Relaxed structures: F-43m BeS(100) on F-43m ZnS(100)

10 cells of BeS(100) on 8 of ZnS(100), with [02-1] along [001]; the film is strained by −1.3% and −1.3% in the plane and +1.1% along its normal. The learned potential PET-MAD placed the film on the substrate, for up to three pairs of terminations. DFT then relaxed up to 6 Å on each side of the interface, with the rest of the substrate held and the rest of the film rigid, and the same atoms of each slab alone.

The interface (80 Be, 136 S and 56 Zn atoms), relaxed in r2SCAN+rVV10:
272
Lattice="7.595 7.595 0 -7.595 7.595 0 0 0 53.76" pbc="T T F"
S -0.005 1.899 7.334
S -3.802 5.696 7.334
S 3.793 5.696 7.334
S -0.005 9.494 7.334
Zn -0.004 0.452 8.943
Zn -0.002 3.349 8.942
Zn -3.801 4.25 8.943
Zn 3.794 4.25 8.943
Zn -3.8 7.146 8.942
Zn 3.795 7.146 8.942
Zn -0.004 8.047 8.943
Zn -0.002 10.944 8.942
S -1.901 3.8 10.205
S 1.893 3.801 10.207
S -5.699 7.598 10.205
S -1.905 7.598 10.207
S 1.896 7.598 10.205
S 5.69 7.598 10.207
S -1.902 11.396 10.205
S 1.893 11.396 10.207
Zn -1.876 5.699 11.559
Zn 1.87 5.699 11.561
Zn -5.673 9.497 11.559
Zn -1.927 9.497 11.561
Zn 1.922 9.497 11.559
Zn 5.668 9.497 11.561
Zn -1.876 13.294 11.559
Zn 1.87 13.294 11.561
S -0.003 1.899 12.887
S -3.8 5.696 12.887
S -0.003 5.697 12.916
S 3.795 5.696 12.887
S -3.8 9.494 12.916
S -0.003 9.494 12.887
S 3.795 9.494 12.916
S -0.003 13.292 12.916
Zn 0 0 14.242
Zn -3.798 3.798 14.242
Zn 0 3.798 14.242
Zn 3.798 3.798 14.242
Zn -3.798 7.595 14.242
Zn 0 7.595 14.242
Zn 3.798 7.595 14.242
Zn 0 11.393 14.242
S -1.899 3.797 15.585
S 1.899 3.797 15.585
S -5.696 7.595 15.585
S -1.899 7.595 15.585
S 1.899 7.595 15.585
S 5.696 7.595 15.585
S -1.899 11.393 15.585
S 1.899 11.393 15.585
Zn -1.899 1.899 16.927
Zn 1.899 1.899 16.927
Zn -5.696 5.696 16.927
Zn -1.899 5.696 16.927
Zn 1.899 5.696 16.927
Zn 5.696 5.696 16.927
Zn -1.899 9.494 16.927
Zn 1.899 9.494 16.927
S 0 1.899 18.27
S -3.797 5.696 18.27
S 0 5.696 18.27
S 3.798 5.696 18.27
S -3.798 9.494 18.27
S 0 9.494 18.27
S 3.798 9.494 18.27
S 0 13.291 18.27
Zn 0 0 19.613
Zn -3.798 3.798 19.613
Zn 0 3.798 19.613
Zn 3.798 3.798 19.613
Zn -3.798 7.595 19.613
Zn 0 7.595 19.613
Zn 3.798 7.595 19.613
Zn 0 11.393 19.613
S 1.899 3.791 20.944
S -5.69 7.6 20.944
S -1.9 7.588 20.95
S 1.895 7.585 20.938
S -1.89 3.727 20.974
S 5.695 7.587 20.966
S -1.909 11.431 20.967
S 1.901 11.391 20.957
Zn -2.122 5.643 22.228
Zn -1.674 9.524 22.245
Zn 1.744 5.694 22.257
Zn -5.537 9.485 22.271
Zn 2.032 9.475 22.285
Zn 1.743 13.303 22.295
Zn -1.728 1.842 22.382
Zn 5.53 5.714 22.366
S -3.972 5.513 23.638
S -0.227 5.801 23.594
S 3.931 9.209 23.641
S -3.571 9.39 23.618
S 0.178 9.666 23.639
S -0.154 13.583 23.613
S 0.271 2.079 23.714
S 3.533 5.539 23.703
Zn -3.404 7.357 24.784
Zn -0.32 7.814 24.786
Zn 0.111 4.167 25.172
Zn 3.762 10.773 25.226
Zn -3.853 11.098 25.162
Zn 2.982 7.165 25.26
Zn 0.034 12.16 25.29
Zn -6.711 8.244 25.405
S -1.877 7.641 26.52
S 1.211 5.962 26.557
S -4.945 9.365 26.61
S 2.747 9.06 26.678
S 1.102 13.855 26.67
S -0.571 2.744 26.796
S -3.312 4.677 26.759
S 4.446 4.938 26.776
S -0.426 10.597 26.759
Be -0.34 6.77 27.795
Be -3.396 8.515 27.808
Be 1.135 2.377 27.923
Be 2.736 5.343 27.881
Be -4.859 5.387 27.886
Be 1.125 9.9 27.886
Be -1.923 3.794 27.959
Be -1.817 11.487 27.953
Be 3.852 8.574 28.254
Be 0.005 14.321 28.263
S -1.098 5.34 29.133
S -4.119 6.942 29.096
S 0.379 8.343 29.093
S -2.637 9.947 29.139
S 1.927 11.444 29.129
S 0.435 0.84 29.227
S 1.933 3.866 29.156
S 3.427 6.861 29.212
S 4.949 9.914 29.262
S -1.09 12.97 29.258
Be -2.614 6.145 30.342
Be -1.12 9.142 30.343
Be -1.11 1.558 30.45
Be 0.413 4.616 30.372
Be 4.967 6.14 30.442
Be -5.607 7.649 30.406
Be 1.872 7.639 30.398
Be -4.148 10.683 30.37
Be 3.409 10.716 30.424
Be 0.448 12.17 30.424
S -0.345 3.098 31.626
S -3.384 4.631 31.613
S 4.205 4.602 31.625
S 1.16 6.12 31.629
S -1.868 7.644 31.609
S -4.895 9.175 31.628
S 2.667 9.162 31.622
S -0.352 10.659 31.613
S 1.191 13.722 31.625
S 5.726 7.645 31.652
Be 1.17 2.329 32.848
Be -1.868 3.848 32.848
Be -4.906 5.367 32.848
Be 2.689 5.367 32.848
Be -0.349 6.886 32.848
Be -3.387 8.405 32.848
Be 4.208 8.405 32.848
Be 1.17 9.924 32.848
Be -1.868 11.443 32.848
Be -0.349 14.481 32.848
S 0.411 0.81 34.078
S 1.93 3.848 34.078
S -1.108 5.367 34.078
S -4.146 6.886 34.078
S 3.449 6.886 34.078
S 0.411 8.405 34.078
S -2.627 9.924 34.078
S 4.968 9.924 34.078
S 1.93 11.443 34.078
S -1.108 12.962 34.078
Be -1.108 1.57 35.307
Be 0.411 4.608 35.307
Be -2.627 6.127 35.307
Be 4.968 6.127 35.307
Be -5.665 7.646 35.307
Be 1.93 7.646 35.307
Be -1.108 9.165 35.307
Be -4.146 10.684 35.307
Be 3.449 10.684 35.307
Be 0.411 12.203 35.307
S -0.349 3.089 36.537
S -3.387 4.608 36.537
S 4.208 4.608 36.537
S 1.17 6.127 36.537
S -1.868 7.646 36.537
S 5.727 7.646 36.537
S -4.906 9.165 36.537
S 2.689 9.165 36.537
S -0.349 10.684 36.537
S 1.17 13.722 36.537
Be 1.17 2.329 37.767
Be -1.868 3.848 37.767
Be -4.906 5.367 37.767
Be 2.689 5.367 37.767
Be -0.349 6.886 37.767
Be -3.387 8.405 37.767
Be 4.208 8.405 37.767
Be 1.17 9.924 37.767
Be -1.868 11.443 37.767
Be -0.349 14.481 37.767
S 0.411 0.81 38.997
S 1.93 3.848 38.997
S -1.108 5.367 38.997
S -4.146 6.886 38.997
S 3.449 6.886 38.997
S 0.411 8.405 38.997
S -2.627 9.924 38.997
S 4.968 9.924 38.997
S 1.93 11.443 38.997
S -1.108 12.962 38.997
Be -1.108 1.57 40.227
Be 0.411 4.608 40.227
Be -2.627 6.127 40.227
Be 4.968 6.127 40.227
Be -5.665 7.646 40.227
Be 1.93 7.646 40.227
Be -1.108 9.165 40.227
Be -4.146 10.684 40.227
Be 3.449 10.684 40.227
Be 0.411 12.203 40.227
S -0.349 3.088 41.438
S 4.208 4.607 41.438
S -1.868 7.645 41.438
S 2.689 9.164 41.438
S 1.17 13.721 41.438
S -3.387 4.607 41.459
S 1.17 6.126 41.459
S 5.727 7.645 41.459
S -4.906 9.164 41.459
S -0.349 10.683 41.459
Be 1.149 2.338 42.667
Be -1.848 3.837 42.666
Be -4.927 5.376 42.667
Be 2.709 5.356 42.666
Be -0.37 6.895 42.667
Be -3.367 8.394 42.666
Be 4.187 8.414 42.667
Be 1.19 9.913 42.666
Be -1.889 11.452 42.667
Be -0.329 14.47 42.666
S 0.409 0.809 43.905
S 1.928 3.848 43.904
S -1.11 5.366 43.905
S -4.148 6.886 43.904
S 3.447 6.885 43.905
S 0.409 8.405 43.904
S -2.629 9.923 43.905
S 4.966 9.924 43.904
S 1.928 11.442 43.905
S -1.11 12.962 43.904
Be 0.595 4.979 45.017
Be -2.818 5.75 45.015
Be 5.152 6.498 45.017
Be 1.739 7.27 45.015
Be -5.481 8.017 45.017
Be 6.296 8.789 45.015
Be -0.924 9.536 45.017
Be -4.337 10.307 45.015
Be 3.633 11.055 45.017
Be 0.22 11.826 45.015
S -3.383 4.604 46.449
S 1.174 6.123 46.449
S 5.731 7.642 46.449
S -4.902 9.161 46.449
S -0.345 10.68 46.449

The strained slab of F-43m BeS(100) alone (80 Be and 80 S atoms), relaxed in r2SCAN+rVV10:
160
Lattice="7.595 7.595 0 -7.595 7.595 0 0 0 33.6" pbc="T T F"
S -0.349 3.084 6.872
S 4.208 4.602 6.872
S -1.868 7.641 6.871
S 2.689 9.159 6.872
S 1.17 13.717 6.872
Be 0.804 2.506 8.289
Be -1.502 3.66 8.289
Be 3.055 5.178 8.289
Be -5.272 5.544 8.289
Be -0.715 7.063 8.289
Be -3.021 8.217 8.289
Be 3.842 8.582 8.29
Be 1.536 9.735 8.29
Be -2.234 11.62 8.289
Be 0.017 14.293 8.29
S 0.41 0.805 9.426
S 1.929 3.842 9.426
S -1.109 5.362 9.426
S -4.147 6.881 9.426
S 3.448 6.88 9.426
S 0.41 8.399 9.426
S -2.628 9.918 9.426
S 4.967 9.918 9.426
S 1.929 11.437 9.426
S -1.109 12.956 9.426
Be -1.119 1.544 10.665
Be 0.42 4.621 10.665
Be -2.638 6.101 10.665
Be 4.977 6.14 10.665
Be 1.919 7.62 10.665
Be -5.656 7.66 10.665
Be -1.099 9.178 10.665
Be -4.157 10.658 10.665
Be 3.458 10.697 10.665
Be 0.4 12.177 10.665
S -0.35 3.082 11.879
S -3.388 4.602 11.896
S 4.207 4.602 11.879
S 1.169 6.12 11.896
S -1.869 7.64 11.879
S 5.726 7.639 11.896
S -4.907 9.159 11.896
S 2.688 9.159 11.88
S -0.35 10.678 11.896
S 1.169 13.716 11.879
Be 1.169 2.323 13.111
Be -1.869 3.842 13.111
Be -4.907 5.361 13.111
Be 2.688 5.361 13.111
Be -0.35 6.88 13.111
Be -3.388 8.399 13.111
Be 4.207 8.399 13.111
Be 1.169 9.918 13.111
Be -1.869 11.437 13.111
Be -0.35 14.475 13.111
S 0.41 0.804 14.341
S 1.929 3.842 14.341
S -1.11 5.361 14.341
S -4.147 6.88 14.341
S 3.448 6.88 14.341
S 0.41 8.399 14.341
S -2.628 9.918 14.341
S 4.966 9.918 14.341
S 1.929 11.437 14.341
S -1.109 12.956 14.341
Be -1.11 1.563 15.57
Be 0.41 4.601 15.57
Be -2.628 6.12 15.57
Be 4.967 6.12 15.57
Be -5.667 7.639 15.57
Be 1.929 7.639 15.57
Be -1.109 9.158 15.57
Be -4.147 10.677 15.57
Be 3.448 10.677 15.57
Be 0.41 12.196 15.57
S -0.35 3.082 16.8
S -3.388 4.601 16.8
S 4.207 4.601 16.8
S 1.169 6.12 16.8
S -1.869 7.639 16.8
S 5.726 7.639 16.8
S -4.907 9.158 16.8
S 2.688 9.158 16.8
S -0.35 10.677 16.8
S 1.169 13.715 16.8
Be 1.169 2.323 18.03
Be -1.869 3.842 18.03
Be -4.907 5.361 18.03
Be 2.688 5.361 18.03
Be -0.35 6.88 18.03
Be -3.388 8.399 18.03
Be 4.207 8.399 18.03
Be 1.169 9.918 18.03
Be -1.869 11.437 18.03
Be -0.35 14.475 18.03
S 0.41 0.804 19.26
S 1.929 3.842 19.26
S -1.11 5.361 19.26
S -4.147 6.88 19.26
S 3.448 6.88 19.26
S 0.41 8.399 19.26
S -2.628 9.918 19.26
S 4.966 9.918 19.26
S 1.929 11.437 19.26
S -1.109 12.956 19.26
Be -1.11 1.563 20.49
Be 0.41 4.601 20.49
Be -2.628 6.12 20.49
Be 4.967 6.12 20.49
Be -5.667 7.639 20.49
Be 1.929 7.639 20.49
Be -1.109 9.158 20.49
Be -4.147 10.677 20.49
Be 3.448 10.677 20.49
Be 0.41 12.196 20.49
S -0.35 3.082 21.701
S -3.388 4.601 21.722
S 4.207 4.601 21.701
S 1.169 6.12 21.722
S -1.869 7.639 21.701
S 5.726 7.639 21.722
S -4.907 9.158 21.722
S 2.688 9.158 21.701
S -0.35 10.677 21.722
S 1.169 13.715 21.701
Be 1.147 2.332 22.93
Be -1.849 3.831 22.929
Be 2.708 5.35 22.929
Be -4.929 5.37 22.93
Be -0.372 6.889 22.93
Be -3.368 8.388 22.929
Be 4.185 8.408 22.93
Be 1.189 9.907 22.929
Be -1.891 11.446 22.93
Be -0.33 14.464 22.929
S 0.408 0.803 24.168
S 1.926 3.841 24.167
S -1.111 5.36 24.168
S -4.15 6.879 24.167
S 3.446 6.879 24.168
S 0.407 8.398 24.167
S -2.63 9.917 24.168
S 4.964 9.917 24.167
S 1.927 11.436 24.168
S -1.112 12.955 24.167
Be 0.594 4.973 25.28
Be -2.819 5.744 25.278
Be 5.151 6.492 25.28
Be 1.738 7.263 25.278
Be -5.482 8.011 25.28
Be 6.295 8.782 25.278
Be -0.925 9.53 25.28
Be -4.338 10.301 25.278
Be 3.632 11.049 25.28
Be 0.219 11.82 25.278
S -3.384 4.597 26.712
S 1.173 6.116 26.712
S 5.73 7.635 26.712
S -4.903 9.154 26.712
S -0.346 10.673 26.712

The interface (80 Be, 136 S and 56 Zn atoms), relaxed in r2SCAN+rVV10:
272
Lattice="7.595 7.595 0 -7.595 7.595 0 0 0 50.4" pbc="T T F"
Zn 1.893 1.901 6.848
Zn -1.904 5.698 6.848
Zn 5.691 5.698 6.848
Zn 1.893 9.496 6.848
S -0.214 1.901 7.049
S -4.012 5.699 7.049
S 0.205 5.699 7.045
S 3.583 5.699 7.049
S -3.593 9.496 7.045
S -0.214 9.496 7.049
S 4.002 9.496 7.045
S 0.205 13.294 7.045
Zn -0.002 0.001 8.435
Zn -3.799 3.799 8.435
Zn -0.002 3.801 8.435
Zn 3.796 3.799 8.435
Zn -3.8 7.598 8.435
Zn -0.002 7.596 8.435
Zn 3.795 7.598 8.435
Zn -0.002 11.396 8.435
S -1.901 3.815 9.787
S 1.896 3.783 9.786
S -5.698 7.613 9.787
S -1.901 7.58 9.786
S 1.897 7.613 9.787
S 5.694 7.58 9.786
S -1.901 11.41 9.787
S 1.896 11.378 9.786
Zn -1.898 1.899 11.126
Zn 1.899 1.901 11.147
Zn -5.696 5.696 11.126
Zn -1.898 5.698 11.147
Zn 1.899 5.696 11.126
Zn 5.697 5.698 11.147
Zn -1.898 9.494 11.126
Zn 1.899 9.496 11.147
S 0 1.899 12.469
S -3.797 5.696 12.469
S 0 5.696 12.469
S 3.798 5.696 12.469
S -3.798 9.494 12.469
S 0 9.494 12.469
S 3.798 9.494 12.469
S 0 13.291 12.469
Zn 0 0 13.812
Zn -3.798 3.798 13.812
Zn 0 3.798 13.812
Zn 3.798 3.798 13.812
Zn -3.798 7.595 13.812
Zn 0 7.595 13.812
Zn 3.798 7.595 13.812
Zn 0 11.393 13.812
S -1.899 3.797 15.155
S 1.899 3.797 15.155
S -5.696 7.595 15.155
S -1.899 7.595 15.155
S 1.899 7.595 15.155
S 5.696 7.595 15.155
S -1.899 11.393 15.155
S 1.899 11.393 15.155
Zn -1.899 1.899 16.497
Zn 1.899 1.899 16.497
Zn -5.696 5.696 16.497
Zn -1.899 5.696 16.497
Zn 1.899 5.696 16.497
Zn 5.696 5.696 16.497
Zn -1.899 9.494 16.497
Zn 1.899 9.494 16.497
S 0 1.899 17.84
S -3.797 5.696 17.84
S 0 5.696 17.84
S 3.798 5.696 17.84
S -3.798 9.494 17.84
S 0 9.494 17.84
S 3.798 9.494 17.84
S 0 13.291 17.84
Zn 0 7.595 19.137
Zn -3.797 3.797 19.177
Zn 0.118 3.791 19.187
Zn 3.797 3.798 19.248
Zn -7.593 7.595 19.155
Zn -3.858 7.591 19.171
Zn 3.86 7.599 19.171
Zn -0.117 11.399 19.187
S -1.814 3.824 20.408
S 1.919 7.501 20.422
S -1.919 7.686 20.424
S 1.816 11.366 20.409
S -5.749 7.539 20.54
S 5.753 7.649 20.538
S 1.937 3.753 20.719
S -1.936 11.435 20.717
Zn -1.721 5.779 21.68
Zn 1.72 9.409 21.675
Zn -5.465 5.582 21.828
Zn 5.474 9.605 21.825
Zn 2.177 5.774 21.96
Zn 5.851 5.851 21.993
Zn -5.85 9.336 21.996
Zn -2.176 9.415 21.959
S -3.504 5.346 22.934
S 3.509 9.834 22.924
S 0.198 6.049 23.168
S -0.197 9.154 23.168
S 4.033 6.203 23.345
S -0.34 2.002 23.378
S -4.031 8.978 23.351
S 0.342 13.201 23.374
Zn 0.316 4.076 24.078
Zn -0.317 11.129 24.075
Zn -3.349 6.727 24.616
Zn 3.337 8.487 24.629
Be -0.003 7.602 24.687
Be -1.177 2.38 25.274
Be 4.433 5.889 25.297
Be -4.441 9.313 25.301
Be 1.17 12.828 25.273
S -1.522 6.988 25.996
S 1.511 8.222 26.001
S -4.636 5.451 26.136
S 6.048 6.79 26.105
S -6.059 8.42 26.108
S 4.628 9.763 26.138
S 2.87 5.169 26.225
S -2.881 10.043 26.224
S -0.067 3.76 26.265
S 0.056 11.45 26.263
Be -3.803 3.81 27.295
Be -0.852 5.392 27.326
Be 0.839 9.82 27.329
Be 0.828 2.225 27.442
Be 2.237 6.745 27.366
Be -5.33 6.963 27.42
Be 5.319 8.247 27.419
Be -2.248 8.466 27.363
Be -0.838 12.986 27.441
Be 3.792 3.808 27.461
S -0.763 1.498 28.622
S -2.323 4.586 28.559
S 0.689 6.079 28.592
S -3.758 7.636 28.608
S 3.748 7.576 28.608
S -0.701 9.131 28.593
S 2.312 10.627 28.558
S 0.751 13.714 28.622
S 2.273 3.04 28.675
S -2.284 12.172 28.674
Be -1.526 3.047 29.815
Be 1.497 4.572 29.839
Be -3.053 6.101 29.829
Be -0.006 7.605 29.836
Be 3.041 9.111 29.828
Be -1.509 10.64 29.838
Be 1.514 12.164 29.815
Be -0.006 0.011 29.862
Be 4.542 6.092 29.854
Be -4.554 9.119 29.854
S -0.006 3.808 31.062
S -4.563 5.327 31.062
S 3.032 5.327 31.062
S -1.525 6.846 31.062
S 6.07 6.846 31.062
S -6.082 8.365 31.062
S 1.513 8.365 31.062
S -3.044 9.884 31.062
S 4.551 9.884 31.062
S -0.006 11.403 31.062
Be 0.753 2.289 32.292
Be -3.804 3.808 32.292
Be 3.792 3.808 32.292
Be -0.766 5.327 32.292
Be -5.322 6.846 32.292
Be 2.272 6.846 32.292
Be -2.284 8.365 32.292
Be 5.311 8.365 32.292
Be 0.753 9.884 32.292
Be -0.766 12.922 32.292
S -0.765 1.53 33.522
S 2.272 3.049 33.522
S -2.285 4.568 33.522
S 0.753 6.087 33.522
S -3.804 7.606 33.522
S 3.792 7.606 33.522
S -0.765 9.125 33.522
S 2.272 10.644 33.522
S -2.284 12.163 33.522
S 0.753 13.682 33.522
Be -0.006 0.011 34.751
Be -1.525 3.049 34.751
Be 1.513 4.568 34.751
Be -3.044 6.087 34.751
Be 4.551 6.087 34.751
Be -0.006 7.606 34.751
Be -4.563 9.125 34.751
Be 3.032 9.125 34.751
Be -1.525 10.644 34.751
Be 1.513 12.163 34.751
S -0.006 3.808 35.981
S -4.563 5.327 35.981
S 3.032 5.327 35.981
S -1.525 6.846 35.981
S 6.07 6.846 35.981
S -6.082 8.365 35.981
S 1.513 8.365 35.981
S -3.044 9.884 35.981
S 4.551 9.884 35.981
S -0.006 11.403 35.981
Be 0.753 2.289 37.211
Be -3.804 3.808 37.211
Be 3.792 3.808 37.211
Be -0.766 5.327 37.211
Be -5.322 6.846 37.211
Be 2.272 6.846 37.211
Be -2.284 8.365 37.211
Be 5.311 8.365 37.211
Be 0.753 9.884 37.211
Be -0.766 12.922 37.211
S -0.765 1.53 38.441
S 2.272 3.049 38.441
S -2.285 4.568 38.441
S 0.753 6.087 38.441
S -3.804 7.606 38.441
S 3.792 7.606 38.441
S -0.765 9.125 38.441
S 2.272 10.644 38.441
S -2.284 12.163 38.441
S 0.753 13.682 38.441
Be -0.007 0.009 39.65
Be -1.525 3.049 39.66
Be 1.512 4.566 39.65
Be -3.045 6.085 39.65
Be 4.551 6.087 39.66
Be -0.006 7.606 39.66
Be -4.563 9.125 39.66
Be 3.031 9.123 39.65
Be -1.526 10.642 39.65
Be 1.513 12.163 39.66
S -0.001 3.81 40.882
S -4.558 5.329 40.882
S 3.026 5.322 40.881
S -1.532 6.841 40.881
S 6.075 6.848 40.882
S -6.088 8.36 40.881
S 1.518 8.367 40.882
S -3.039 9.886 40.882
S 4.545 9.879 40.881
S -0.013 11.398 40.881
Be 0.751 2.286 42.114
Be -3.806 3.805 42.114
Be 3.791 3.805 42.117
Be -0.766 5.324 42.117
Be -5.323 6.843 42.117
Be 2.27 6.843 42.114
Be -2.287 8.362 42.114
Be 5.31 8.362 42.117
Be 0.753 9.881 42.117
Be -0.768 12.919 42.114
S -0.837 1.665 43.385
S 2.334 2.914 43.382
S -2.223 4.433 43.382
S 0.682 6.222 43.385
S 3.853 7.471 43.382
S -3.875 7.741 43.385
S -0.704 8.99 43.382
S 2.201 10.779 43.385
S -2.356 12.298 43.385
S 0.815 13.547 43.382
Be -0.003 0.015 43.573
Be 1.516 4.572 43.573
Be -3.041 6.091 43.573
Be 3.035 9.129 43.573
Be -1.522 10.648 43.573

The strained slab of F-43m BeS(100) alone (80 Be and 80 S atoms), relaxed in r2SCAN+rVV10:
160
Lattice="7.595 7.595 0 -7.595 7.595 0 0 0 30.72" pbc="T T F"
Be -1.52 3.046 6.54
Be 4.556 6.082 6.538
Be -0.002 7.604 6.538
Be -4.56 9.121 6.538
Be 1.516 12.16 6.539
S 0.131 3.876 6.731
S 2.901 5.26 6.734
S -4.427 5.395 6.731
S -1.656 6.78 6.733
S 6.207 6.912 6.73
S -6.215 8.297 6.734
S 1.65 8.433 6.729
S 4.42 9.817 6.736
S -2.909 9.95 6.729
S -0.138 11.335 6.734
Be 0.753 2.29 7.997
Be -3.805 3.81 7.997
Be 3.791 3.805 7.997
Be -0.767 5.326 7.998
Be -5.324 6.844 7.999
Be 2.272 6.848 7.997
Be -2.284 8.367 7.997
Be 5.311 8.362 7.998
Be 0.752 9.881 7.998
Be -0.767 12.922 7.997
S -0.769 1.538 9.232
S 2.275 3.044 9.232
S -2.283 4.564 9.231
S 0.75 6.094 9.231
S -3.806 7.614 9.231
S 3.794 7.601 9.233
S -0.763 9.12 9.234
S 2.268 10.65 9.23
S -2.289 12.17 9.231
S 0.755 13.676 9.233
Be -0.008 0.011 10.45
Be -1.528 3.05 10.46
Be 1.511 4.569 10.45
Be -3.047 6.088 10.45
Be 4.549 6.087 10.46
Be -0.008 7.606 10.46
Be -4.565 9.125 10.46
Be 3.029 9.126 10.45
Be -1.528 10.645 10.45
Be 1.511 12.162 10.46
S -0.008 3.809 11.671
S -4.565 5.328 11.671
S 3.03 5.328 11.671
S -1.527 6.847 11.671
S 6.068 6.847 11.671
S -6.084 8.366 11.671
S 1.511 8.366 11.671
S -3.046 9.885 11.671
S 4.549 9.885 11.671
S -0.008 11.404 11.671
Be 0.752 2.29 12.901
Be -3.805 3.809 12.901
Be 3.79 3.809 12.901
Be -0.767 5.328 12.901
Be -5.324 6.847 12.901
Be 2.271 6.847 12.901
Be -2.286 8.366 12.901
Be 5.309 8.366 12.901
Be 0.752 9.885 12.901
Be -0.767 12.923 12.901
S -0.767 1.53 14.131
S 2.271 3.049 14.131
S -2.286 4.568 14.131
S 0.752 6.087 14.131
S -3.805 7.606 14.131
S 3.79 7.606 14.131
S -0.767 9.125 14.131
S 2.271 10.644 14.131
S -2.286 12.163 14.131
S 0.752 13.682 14.131
Be -0.008 0.011 15.36
Be -1.527 3.049 15.36
Be 1.511 4.568 15.36
Be -3.046 6.087 15.36
Be 4.549 6.087 15.36
Be -0.008 7.606 15.36
Be -4.565 9.125 15.36
Be 3.03 9.125 15.36
Be -1.527 10.644 15.36
Be 1.511 12.163 15.36
S -0.008 3.809 16.59
S -4.565 5.328 16.59
S 3.03 5.328 16.59
S -1.527 6.847 16.59
S 6.068 6.847 16.59
S -6.084 8.366 16.59
S 1.511 8.366 16.59
S -3.046 9.885 16.59
S 4.549 9.885 16.59
S -0.008 11.404 16.59
Be 0.752 2.29 17.82
Be -3.805 3.809 17.82
Be 3.79 3.809 17.82
Be -0.767 5.328 17.82
Be -5.324 6.847 17.82
Be 2.271 6.847 17.82
Be -2.286 8.366 17.82
Be 5.309 8.366 17.82
Be 0.752 9.885 17.82
Be -0.767 12.923 17.82
S -0.767 1.53 19.05
S 2.271 3.049 19.05
S -2.286 4.568 19.05
S 0.752 6.087 19.05
S -3.805 7.606 19.05
S 3.79 7.606 19.05
S -0.767 9.125 19.05
S 2.271 10.644 19.05
S -2.286 12.163 19.05
S 0.752 13.682 19.05
Be -0.009 0.01 20.259
Be -1.527 3.049 20.269
Be 1.51 4.567 20.259
Be -3.047 6.086 20.259
Be 4.549 6.087 20.269
Be -0.008 7.606 20.269
Be -4.565 9.125 20.269
Be 3.029 9.124 20.259
Be -1.528 10.643 20.259
Be 1.511 12.163 20.269
S -0.002 3.811 21.491
S -4.559 5.33 21.491
S 3.024 5.322 21.49
S -1.533 6.841 21.49
S 6.074 6.849 21.491
S -6.09 8.36 21.49
S 1.517 8.368 21.491
S -3.04 9.887 21.491
S 4.543 9.879 21.49
S -0.014 11.398 21.49
Be 0.749 2.287 22.724
Be 3.789 3.805 22.726
Be -0.768 5.324 22.726
Be -5.325 6.843 22.726
Be 2.268 6.844 22.724
Be -2.289 8.363 22.724
Be 5.308 8.362 22.726
Be 0.751 9.881 22.726
Be 3.787 11.401 22.724
Be -0.77 12.92 22.724
S -0.839 1.666 23.994
S 2.333 2.915 23.991
S -2.225 4.434 23.991
S 0.68 6.223 23.994
S 3.852 7.472 23.991
S -3.877 7.742 23.994
S -0.705 8.991 23.991
S 2.2 10.78 23.994
S -2.357 12.299 23.994
S 0.814 13.548 23.991
Be -0.005 0.015 24.182
Be 1.514 4.572 24.182
Be -3.043 6.091 24.182
Be 3.033 9.129 24.182
Be -1.524 10.648 24.182
